Relaxed structures from a DFT study of Se on W's site in free-standing monolayer WSe2 (2H) under 2% biaxial tension

They can include metastable forms and reference structures, such as a clean host or a free molecule. Learned potentials proposed many of the starting structures, and made any amorphous part.

A slab (Se73W35, charge -2, net moment 2 μB), relaxed in r2SCAN+rVV10:
108
Lattice="20.191 0 0 -10.0955 17.4859 0 0 0 19" pbc="T T F"
Se -1.689 4.922 7.849
Se 1.69 4.922 7.849
Se -3.364 7.789 7.849
Se 3.364 7.789 7.849
Se -1.674 10.683 7.85
Se 1.674 10.683 7.85
Se -6.656 13.548 7.837
Se 6.655 13.548 7.836
Se -3.326 13.576 7.85
Se 0 13.587 7.85
Se 3.327 13.576 7.85
Se -8.158 16.462 7.791
Se -4.944 16.473 7.839
Se -1.654 16.504 7.849
Se 1.655 16.504 7.849
Se 4.945 16.474 7.839
Se 8.16 16.462 7.791
Se 3.342 1.95 7.887
Se 6.734 1.94 7.861
Se 10.095 1.946 7.856
Se 13.456 1.941 7.861
Se 16.848 1.95 7.887
Se 0 2.053 7.875
Se 5.047 4.862 7.859
Se 8.413 4.858 7.857
Se 11.778 4.858 7.857
Se 15.144 4.862 7.859
Se 0 7.797 7.851
Se 6.729 7.771 7.858
Se 10.095 7.772 7.859
Se 13.462 7.771 7.858
Se -5.029 10.671 7.853
Se 5.029 10.671 7.854
Se 8.411 10.686 7.858
Se 11.781 10.686 7.859
Se 10.096 13.612 7.887
W 5.049 2.919 9.498
W 8.416 2.916 9.497
W 11.775 2.916 9.497
W 15.141 2.918 9.497
W -1.663 3.006 9.499
W 1.662 3.008 9.499
W 6.733 5.83 9.497
W 10.095 5.827 9.497
W 13.458 5.83 9.497
W -3.372 5.869 9.497
W 0 5.877 9.498
W 3.372 5.869 9.497
W -5.04 8.742 9.497
W 5.04 8.742 9.497
W 8.41 8.745 9.497
W 11.781 8.745 9.497
W -1.683 8.756 9.497
W 1.683 8.756 9.497
W -6.703 11.632 9.498
W -3.344 11.644 9.497
W 3.345 11.644 9.497
W 6.703 11.632 9.498
W 10.096 11.645 9.499
W 0 11.651 9.497
W -8.258 14.537 9.5
W -4.989 14.535 9.498
W 4.989 14.535 9.498
W 8.258 14.536 9.5
W -1.661 14.562 9.497
W 1.661 14.562 9.497
Se 10.095 16.485 9.504
W -6.574 17.452 9.499
W -3.313 17.467 9.497
W 0 17.483 9.497
W 3.314 17.467 9.497
W 6.574 17.454 9.499
Se 6.734 1.941 11.134
Se 10.095 1.946 11.137
Se 13.455 1.941 11.134
Se 3.343 1.951 11.11
Se 16.846 1.951 11.11
Se 0 2.056 11.124
Se -1.69 4.923 11.146
Se 1.69 4.924 11.147
Se 5.047 4.862 11.136
Se 8.413 4.858 11.137
Se 11.778 4.858 11.137
Se 15.143 4.862 11.135
Se -3.364 7.789 11.145
Se 0 7.798 11.144
Se 3.364 7.789 11.146
Se 6.729 7.771 11.137
Se 10.095 7.772 11.135
Se 13.462 7.771 11.136
Se -5.028 10.67 11.141
Se -1.674 10.683 11.144
Se 1.674 10.683 11.144
Se 5.029 10.671 11.141
Se 8.41 10.685 11.138
Se 11.781 10.685 11.138
Se -3.325 13.576 11.145
Se 0 13.587 11.144
Se 3.326 13.576 11.145
Se 10.095 13.61 11.113
Se -1.653 16.504 11.145
Se 1.654 16.504 11.145
Se -6.654 13.546 11.161
Se 6.654 13.547 11.16
Se -8.155 16.462 11.209
Se -4.942 16.474 11.157
Se 4.944 16.474 11.157
Se 8.158 16.462 11.208

A slab (Se73W35, charge -2), relaxed in HSE06:
108
Lattice="20.1177 0 0 -10.0589 17.4225 0 0 0 19" pbc="T T F"
Se -8.182 16.407 7.809
Se -4.954 16.42 7.837
Se 4.954 16.42 7.838
Se 8.184 16.407 7.814
Se 6.709 1.924 7.868
Se 10.059 1.929 7.864
Se 13.409 1.923 7.869
Se 3.339 1.952 7.879
Se 16.781 1.951 7.88
Se 0.001 2.054 7.852
Se 5.028 4.841 7.868
Se 8.382 4.833 7.864
Se 11.736 4.833 7.864
Se 15.09 4.84 7.869
Se -1.68 4.883 7.86
Se 1.68 4.883 7.861
Se 6.706 7.739 7.863
Se 10.059 7.737 7.865
Se 13.412 7.739 7.863
Se -3.352 7.756 7.857
Se 0 7.764 7.859
Se 3.352 7.756 7.857
Se -5.016 10.634 7.86
Se -1.671 10.646 7.857
Se 1.671 10.645 7.857
Se 5.015 10.633 7.861
Se 8.382 10.641 7.864
Se 11.735 10.641 7.864
Se -6.657 13.506 7.853
Se -3.329 13.533 7.859
Se 0 13.539 7.858
Se 3.328 13.532 7.859
Se 6.656 13.505 7.853
Se 10.058 13.56 7.877
Se -1.657 16.44 7.857
Se 1.657 16.44 7.857
W 5.029 2.9 9.5
W 8.385 2.897 9.5
W 11.734 2.897 9.5
W 15.089 2.899 9.501
W -1.687 2.971 9.501
W 1.69 2.97 9.501
W -3.354 5.843 9.501
W 0 5.846 9.501
W 3.354 5.843 9.5
W 6.711 5.808 9.5
W 10.059 5.8 9.5
W 13.408 5.808 9.5
W -5.027 8.709 9.5
W -1.678 8.725 9.5
W 1.678 8.724 9.5
W 5.027 8.709 9.501
W 8.382 8.707 9.5
W 11.736 8.707 9.5
W -6.688 11.591 9.501
W -3.339 11.604 9.5
W 0 11.61 9.5
W 3.339 11.604 9.501
W 6.688 11.59 9.501
W 10.059 11.607 9.501
W -8.283 14.479 9.501
W -4.993 14.492 9.501
W -1.662 14.508 9.5
W 1.662 14.507 9.501
W 4.993 14.491 9.501
W 8.283 14.477 9.501
Se 10.063 16.613 9.502
W -6.555 17.418 9.501
W -3.319 17.391 9.501
W 0 17.41 9.501
W 3.318 17.391 9.501
W 6.556 17.415 9.501
Se 6.709 1.924 11.132
Se 10.059 1.929 11.136
Se 13.409 1.924 11.133
Se 3.339 1.952 11.123
Se 16.78 1.951 11.123
Se 0.001 2.053 11.15
Se 5.029 4.841 11.132
Se 8.382 4.833 11.137
Se 11.736 4.833 11.137
Se 15.09 4.841 11.133
Se -1.68 4.884 11.141
Se 1.68 4.883 11.141
Se 6.706 7.739 11.138
Se 10.059 7.737 11.136
Se 13.412 7.739 11.138
Se -3.352 7.757 11.144
Se 0 7.765 11.142
Se 3.352 7.756 11.144
Se -5.016 10.633 11.141
Se -1.671 10.646 11.143
Se 1.67 10.645 11.144
Se 5.015 10.633 11.141
Se 8.382 10.641 11.138
Se 11.735 10.641 11.138
Se -6.657 13.506 11.149
Se -3.329 13.532 11.142
Se 0 13.539 11.143
Se 3.328 13.532 11.142
Se 6.656 13.505 11.149
Se 10.058 13.559 11.124
Se -1.657 16.44 11.144
Se 1.656 16.44 11.145
Se -8.184 16.408 11.191
Se -4.954 16.42 11.164
Se 4.954 16.42 11.165
Se 8.187 16.409 11.186

A slab (Se73W35, charge +2), relaxed in rev-vdW-DF2:
108
Lattice="20.2228 0 0 -10.1114 17.5135 0 0 0 19" pbc="T T F"
Se 3.359 1.931 7.84
Se 6.753 1.945 7.836
Se 10.106 1.952 7.842
Se 13.455 1.956 7.842
Se 16.815 1.963 7.833
Se 0.043 2.189 7.794
Se -1.719 4.931 7.824
Se 5.066 4.867 7.834
Se 8.424 4.867 7.842
Se 11.781 4.871 7.835
Se 15.142 4.879 7.836
Se 1.695 4.978 7.793
Se -3.382 7.801 7.825
Se -0.005 7.819 7.832
Se 3.381 7.806 7.833
Se 6.743 7.787 7.831
Se 10.104 7.786 7.842
Se 13.469 7.784 7.832
Se -5.041 10.686 7.831
Se -1.677 10.706 7.831
Se 1.682 10.709 7.832
Se 5.047 10.691 7.844
Se 11.788 10.701 7.837
Se -6.677 13.578 7.823
Se -3.337 13.605 7.838
Se 0.004 13.619 7.838
Se 3.342 13.612 7.847
Se 6.655 13.557 7.824
Se 8.246 16.361 7.816
Se -4.929 16.498 7.81
Se -1.659 16.537 7.845
Se 1.663 16.542 7.84
Se 4.981 16.53 7.84
Se 8.432 10.703 7.854
Se 10.129 13.662 7.903
Se -8.257 16.475 7.877
W -6.609 17.422 9.449
W 6.779 0.004 9.509
W 10.115 0.009 9.51
W 13.44 0.006 9.506
Se 19.517 0.408 9.499
W 5.059 2.91 9.486
W 8.423 2.919 9.503
W 11.78 2.933 9.504
W 15.138 2.936 9.5
W -1.733 3.016 9.494
W 1.725 3.087 9.48
W 6.74 5.849 9.497
W 10.106 5.841 9.5
W 13.462 5.845 9.497
W -0.006 5.877 9.489
W 3.378 5.862 9.488
W 16.827 5.871 9.495
W 15.161 8.749 9.492
W -1.696 8.768 9.494
W 1.689 8.774 9.495
W 5.064 8.752 9.5
W 8.416 8.752 9.504
W 11.796 8.759 9.498
W 13.498 11.641 9.493
W -3.355 11.661 9.497
W 0.003 11.674 9.501
W 3.358 11.664 9.505
W 6.724 11.657 9.512
W 10.12 11.677 9.515
W 8.3 14.476 9.52
W -5.013 14.57 9.501
W -1.665 14.588 9.504
W 1.67 14.598 9.507
W 5.019 14.58 9.511
W 6.633 17.506 9.505
W -8.281 14.527 9.554
Se 3.345 1.911 11.098
Se 5.058 4.86 11.147
Se -8.285 16.427 11.126
Se 6.738 1.955 11.165
Se 10.105 1.958 11.17
Se 13.458 1.96 11.164
Se 16.819 1.97 11.167
Se 0.065 2.19 11.183
Se -1.714 4.933 11.16
Se 8.421 4.87 11.159
Se 11.783 4.875 11.166
Se 15.145 4.883 11.158
Se 1.698 4.972 11.176
Se -3.382 7.802 11.161
Se -0.006 7.813 11.153
Se 3.377 7.797 11.156
Se 6.739 7.78 11.169
Se 10.109 7.784 11.159
Se 13.474 7.785 11.159
Se -5.04 10.681 11.157
Se -1.68 10.7 11.163
Se 1.678 10.701 11.169
Se 5.041 10.682 11.168
Se 8.429 10.692 11.167
Se 11.803 10.693 11.165
Se -6.641 13.533 11.192
Se -3.339 13.6 11.164
Se 0.002 13.613 11.17
Se 3.338 13.609 11.169
Se 6.648 13.556 11.207
Se 10.118 13.64 11.161
Se 8.237 16.382 11.205
Se -4.986 16.507 11.18
Se -1.663 16.536 11.17
Se 1.665 16.541 11.176
Se 4.982 16.537 11.175

A slab (Se73W35, charge +1, net moment 1 μB), relaxed in rev-vdW-DF2:
108
Lattice="20.2228 0 0 -10.1114 17.5135 0 0 0 19" pbc="T T F"
Se 10.111 1.948 7.837
Se 6.745 1.95 7.845
Se 13.478 1.95 7.844
Se 5.059 4.868 7.84
Se 8.427 4.861 7.842
Se 11.796 4.861 7.842
Se 15.164 4.867 7.84
Se -1.7 4.953 7.828
Se 1.7 4.952 7.828
Se -3.376 7.806 7.837
Se -0.001 7.817 7.837
Se 3.376 7.806 7.837
Se 6.743 7.775 7.84
Se 10.111 7.771 7.839
Se 13.479 7.775 7.84
Se -5.045 10.686 7.835
Se -1.681 10.706 7.837
Se 1.679 10.706 7.836
Se 5.043 10.685 7.835
Se 8.424 10.68 7.842
Se 11.798 10.681 7.842
Se -6.693 13.564 7.833
Se -3.345 13.602 7.84
Se -0.001 13.616 7.835
Se 3.343 13.601 7.839
Se 6.691 13.562 7.832
Se 10.111 13.594 7.842
Se -8.193 16.469 7.807
Se -4.958 16.502 7.82
Se -1.664 16.537 7.838
Se 1.662 16.537 7.838
Se 4.955 16.501 7.819
Se 8.188 16.465 7.803
Se 3.347 1.948 7.871
Se 16.877 1.946 7.87
Se 0.001 2.104 7.861
W 10.111 0.006 9.501
W 5.055 2.925 9.502
W 8.432 2.915 9.501
W 11.791 2.915 9.501
W 15.169 2.924 9.5
W -1.661 3.041 9.5
W 1.663 3.041 9.502
W 6.741 5.834 9.501
W 10.111 5.832 9.501
W 13.482 5.834 9.501
W -3.39 5.875 9.501
W 0 5.888 9.501
W 3.39 5.875 9.501
W 8.428 8.74 9.501
W 11.795 8.741 9.501
W -1.688 8.774 9.501
W 1.687 8.774 9.501
W 5.059 8.755 9.501
W 15.162 8.756 9.501
W 6.723 11.64 9.501
W 10.111 11.648 9.501
W 13.499 11.641 9.501
W -3.364 11.662 9.501
W -0.001 11.678 9.501
W 3.362 11.662 9.501
W -8.35 14.515 9.502
W 8.349 14.515 9.501
W -5.022 14.569 9.502
W -1.67 14.59 9.501
W 1.669 14.59 9.501
W 5.02 14.567 9.5
Se 10.108 16.693 9.501
W -6.588 17.477 9.502
W -3.336 17.508 9.502
W 3.334 17.508 9.501
W 6.588 17.473 9.5
Se 3.348 1.948 11.133
Se 16.878 1.945 11.13
Se 0.002 2.105 11.142
Se 10.112 1.948 11.165
Se 6.745 1.951 11.158
Se 13.478 1.95 11.158
Se 5.059 4.868 11.162
Se 8.427 4.861 11.159
Se 11.796 4.861 11.159
Se 15.164 4.867 11.162
Se -1.7 4.953 11.174
Se 1.7 4.954 11.174
Se -3.376 7.806 11.165
Se 0 7.817 11.165
Se 3.376 7.806 11.165
Se 6.743 7.775 11.162
Se 10.111 7.771 11.163
Se 13.479 7.775 11.162
Se -5.045 10.685 11.167
Se -1.681 10.706 11.165
Se 1.679 10.706 11.165
Se 5.043 10.685 11.166
Se 8.423 10.68 11.16
Se 11.798 10.681 11.16
Se -6.692 13.564 11.171
Se -3.345 13.602 11.162
Se 0 13.616 11.167
Se 3.344 13.601 11.162
Se 6.691 13.563 11.169
Se 10.111 13.594 11.16
Se -8.192 16.468 11.197
Se -4.957 16.502 11.184
Se -1.663 16.537 11.164
Se 1.662 16.537 11.164
Se 4.956 16.501 11.182
Se 8.19 16.467 11.197

A slab (Se73W35), relaxed in rev-vdW-DF2:
108
Lattice="20.2228 0 0 -10.1114 17.5135 0 0 0 19" pbc="T T F"
Se 6.748 1.949 7.844
Se 10.111 1.948 7.84
Se 13.474 1.949 7.844
Se -1.698 4.933 7.837
Se 1.698 4.933 7.837
Se 5.059 4.87 7.842
Se 8.428 4.864 7.841
Se 11.795 4.864 7.841
Se 15.164 4.87 7.842
Se -3.372 7.803 7.834
Se 0 7.81 7.836
Se 3.372 7.803 7.834
Se 6.741 7.778 7.842
Se 10.111 7.776 7.842
Se 13.481 7.778 7.841
Se -5.04 10.685 7.837
Se -1.678 10.702 7.836
Se 1.678 10.702 7.836
Se 5.041 10.685 7.837
Se 8.424 10.689 7.842
Se 11.799 10.689 7.842
Se -6.679 13.562 7.825
Se -3.34 13.6 7.837
Se 0 13.613 7.837
Se 3.34 13.6 7.838
Se 6.679 13.563 7.825
Se -8.184 16.472 7.803
Se -4.956 16.508 7.831
Se -1.658 16.533 7.834
Se 1.658 16.533 7.834
Se 4.956 16.508 7.831
Se 8.183 16.472 7.803
Se 3.36 1.955 7.863
Se 16.863 1.955 7.863
Se 0 2.062 7.872
Se 10.112 13.612 7.856
W 10.111 -0.001 9.5
W 5.058 2.924 9.5
W 8.431 2.92 9.5
W 11.792 2.92 9.5
W 15.164 2.924 9.5
W -1.666 3.003 9.5
W 1.666 3.002 9.5
W 6.744 5.835 9.5
W 10.111 5.834 9.5
W 13.479 5.835 9.5
W -3.387 5.877 9.5
W 0 5.884 9.5
W 3.387 5.878 9.5
W 8.425 8.748 9.5
W 11.797 8.747 9.5
W -5.054 8.754 9.5
W -1.686 8.769 9.5
W 1.686 8.769 9.5
W 5.054 8.754 9.5
W -6.72 11.645 9.5
W 6.72 11.645 9.5
W -3.357 11.662 9.5
W 0 11.673 9.5
W 3.357 11.662 9.5
W 10.112 11.654 9.5
W -8.313 14.528 9.5
W 8.314 14.529 9.5
W -5.014 14.56 9.5
W -1.669 14.589 9.5
W 1.669 14.589 9.5
W 5.014 14.56 9.5
Se 10.111 16.631 9.5
W -6.6 17.496 9.5
W -3.318 17.506 9.5
W 3.318 17.506 9.5
W 6.599 17.496 9.5
Se 3.36 1.955 11.138
Se 16.863 1.955 11.137
Se 0 2.063 11.13
Se 10.112 13.612 11.144
Se 6.749 1.948 11.156
Se 10.111 1.948 11.159
Se 13.474 1.949 11.156
Se -1.698 4.934 11.164
Se 1.698 4.933 11.163
Se 5.059 4.87 11.158
Se 8.428 4.864 11.159
Se 11.795 4.864 11.159
Se 15.164 4.87 11.158
Se -3.372 7.803 11.165
Se 0 7.81 11.164
Se 3.372 7.803 11.166
Se 6.742 7.778 11.158
Se 10.111 7.776 11.158
Se 13.481 7.778 11.158
Se -5.04 10.685 11.162
Se -1.678 10.702 11.163
Se 1.678 10.702 11.164
Se 5.04 10.685 11.162
Se 8.424 10.689 11.158
Se 11.799 10.688 11.158
Se -6.679 13.562 11.175
Se -3.34 13.6 11.162
Se 0 13.613 11.163
Se 3.34 13.6 11.162
Se 6.679 13.563 11.175
Se -8.184 16.472 11.197
Se -4.956 16.508 11.169
Se -1.658 16.533 11.166
Se 1.658 16.533 11.166
Se 4.955 16.508 11.169
Se 8.183 16.472 11.197

A slab (Se73W35, charge -1, net moment 1 μB), relaxed in rev-vdW-DF2:
108
Lattice="20.2228 0 0 -10.1114 17.5135 0 0 0 19" pbc="T T F"
Se 6.746 1.942 7.846
Se 10.112 1.944 7.842
Se 13.477 1.942 7.846
Se -1.694 4.921 7.838
Se 1.694 4.921 7.838
Se 5.057 4.868 7.845
Se 8.427 4.862 7.843
Se 11.796 4.862 7.843
Se 15.167 4.868 7.845
Se -3.371 7.8 7.835
Se 0 7.806 7.838
Se 3.371 7.8 7.836
Se 6.741 7.78 7.843
Se 10.111 7.779 7.844
Se 13.482 7.78 7.842
Se -5.041 10.688 7.839
Se -1.678 10.701 7.837
Se 1.678 10.701 7.837
Se 5.04 10.688 7.839
Se 8.425 10.696 7.844
Se 11.798 10.696 7.843
Se -6.683 13.572 7.829
Se -3.341 13.601 7.838
Se 0 13.611 7.837
Se 3.341 13.601 7.838
Se 6.682 13.571 7.829
Se -8.198 16.485 7.791
Se -4.964 16.506 7.823
Se -1.661 16.53 7.835
Se 1.661 16.53 7.835
Se 4.964 16.506 7.823
Se 8.198 16.484 7.79
Se 3.357 1.957 7.862
Se 16.867 1.958 7.862
Se 0 2.059 7.855
Se 10.111 13.628 7.86
W 5.058 2.92 9.5
W 8.429 2.916 9.5
W 11.794 2.916 9.499
W 15.165 2.92 9.499
W -1.676 2.995 9.5
W 1.677 2.994 9.5
W 6.744 5.837 9.5
W 10.112 5.834 9.5
W 13.479 5.838 9.499
W -3.38 5.876 9.5
W 0 5.879 9.5
W 3.38 5.875 9.5
W -5.053 8.755 9.499
W -1.686 8.769 9.5
W 1.686 8.769 9.5
W 5.053 8.755 9.5
W 8.425 8.752 9.5
W 11.798 8.752 9.5
W -6.72 11.649 9.5
W 6.72 11.649 9.5
W -3.356 11.664 9.5
W 0 11.672 9.5
W 3.355 11.663 9.5
W 10.111 11.665 9.5
W -8.315 14.548 9.5
W 8.314 14.548 9.5
W -5.013 14.565 9.5
W -1.669 14.587 9.5
W 1.669 14.587 9.499
W 5.012 14.565 9.5
Se 10.112 16.662 9.501
W -6.591 17.498 9.5
W -3.326 17.496 9.5
W 0 17.507 9.499
W 3.326 17.495 9.499
W 6.592 17.498 9.5
Se 3.357 1.958 11.138
Se 16.866 1.958 11.138
Se 0 2.059 11.146
Se 10.111 13.628 11.14
Se 6.747 1.942 11.154
Se 10.112 1.944 11.156
Se 13.477 1.942 11.153
Se -1.694 4.922 11.162
Se 1.694 4.921 11.162
Se 5.057 4.868 11.155
Se 8.427 4.862 11.156
Se 11.797 4.862 11.156
Se 15.166 4.868 11.154
Se -3.371 7.8 11.164
Se 0 7.806 11.161
Se 3.37 7.8 11.164
Se 6.741 7.78 11.157
Se 10.112 7.779 11.156
Se 13.482 7.78 11.157
Se -5.041 10.688 11.16
Se -1.678 10.701 11.162
Se 1.678 10.701 11.163
Se 5.04 10.688 11.161
Se 8.425 10.696 11.156
Se 11.798 10.696 11.156
Se -6.683 13.572 11.17
Se -3.341 13.601 11.161
Se 0 13.611 11.162
Se 3.34 13.601 11.162
Se 6.682 13.571 11.171
Se -8.198 16.485 11.21
Se -4.964 16.506 11.177
Se -1.661 16.53 11.164
Se 1.661 16.53 11.164
Se 4.964 16.506 11.177
Se 8.198 16.485 11.21

A slab (Se73W35, charge -2), relaxed in rev-vdW-DF2:
108
Lattice="20.2228 0 0 -10.1114 17.5135 0 0 0 19" pbc="T T F"
Se 10.112 1.941 7.845
Se 0.001 2.055 7.836
Se -1.687 4.908 7.841
Se 1.688 4.907 7.841
Se 5.055 4.867 7.85
Se 8.426 4.861 7.847
Se 11.798 4.86 7.847
Se 15.169 4.866 7.85
Se -3.369 7.797 7.839
Se 0 7.806 7.84
Se 3.368 7.797 7.839
Se 6.741 7.784 7.845
Se 10.112 7.782 7.847
Se 13.482 7.783 7.845
Se -5.04 10.691 7.842
Se -1.679 10.702 7.839
Se 1.678 10.702 7.839
Se 5.039 10.691 7.842
Se 8.426 10.703 7.845
Se 11.796 10.704 7.846
Se -6.685 13.58 7.833
Se -3.343 13.604 7.84
Se 0 13.61 7.839
Se 3.342 13.604 7.84
Se 6.684 13.579 7.833
Se -8.204 16.5 7.785
Se -4.969 16.505 7.813
Se -1.663 16.528 7.838
Se 1.663 16.527 7.838
Se 4.969 16.504 7.813
Se 8.205 16.5 7.787
Se 6.745 1.936 7.85
Se 13.48 1.935 7.85
Se 3.358 1.96 7.861
Se 16.868 1.959 7.862
Se 10.111 13.645 7.863
W 5.056 2.916 9.501
W 8.429 2.913 9.501
W 11.795 2.913 9.501
W 15.169 2.915 9.501
W -1.689 2.984 9.501
W 1.692 2.983 9.501
W 6.744 5.841 9.501
W 10.112 5.834 9.501
W 13.48 5.841 9.501
W -3.371 5.872 9.501
W 0 5.877 9.501
W 3.371 5.872 9.501
W -5.053 8.756 9.501
W -1.686 8.771 9.501
W 1.685 8.771 9.501
W 5.052 8.756 9.501
W 8.425 8.758 9.501
W 11.798 8.758 9.501
W -6.721 11.654 9.501
W -3.354 11.667 9.501
W -0.001 11.672 9.501
W 3.354 11.667 9.501
W 6.72 11.654 9.501
W 10.111 11.676 9.501
W -8.315 14.565 9.5
W -5.013 14.573 9.501
W -1.669 14.584 9.501
W 1.668 14.584 9.501
W 5.012 14.573 9.501
W 8.314 14.565 9.5
Se 10.113 16.695 9.5
W -6.574 17.503 9.501
W -3.335 17.482 9.501
W 0 17.504 9.501
W 3.335 17.481 9.501
W 6.574 17.501 9.501
Se 3.358 1.96 11.141
Se 16.868 1.959 11.14
Se 10.111 13.645 11.138
Se 6.745 1.936 11.152
Se 10.112 1.942 11.157
Se 13.48 1.935 11.152
Se 0.001 2.053 11.165
Se -1.687 4.908 11.161
Se 1.688 4.907 11.16
Se 5.055 4.867 11.152
Se 8.426 4.861 11.155
Se 11.798 4.861 11.155
Se 15.169 4.866 11.152
Se -3.369 7.797 11.163
Se 0 7.806 11.162
Se 3.368 7.797 11.163
Se 6.741 7.783 11.157
Se 10.112 7.782 11.155
Se 13.482 7.783 11.157
Se -5.04 10.691 11.16
Se -1.679 10.701 11.164
Se 1.678 10.701 11.164
Se 5.04 10.691 11.16
Se 8.426 10.703 11.156
Se 11.796 10.704 11.156
Se -6.686 13.58 11.169
Se -3.343 13.604 11.163
Se 0 13.61 11.164
Se 3.342 13.604 11.163
Se 6.685 13.579 11.169
Se -8.206 16.501 11.215
Se -4.969 16.505 11.189
Se -1.663 16.528 11.164
Se 1.663 16.527 11.164
Se 4.969 16.504 11.189
Se 8.207 16.501 11.213
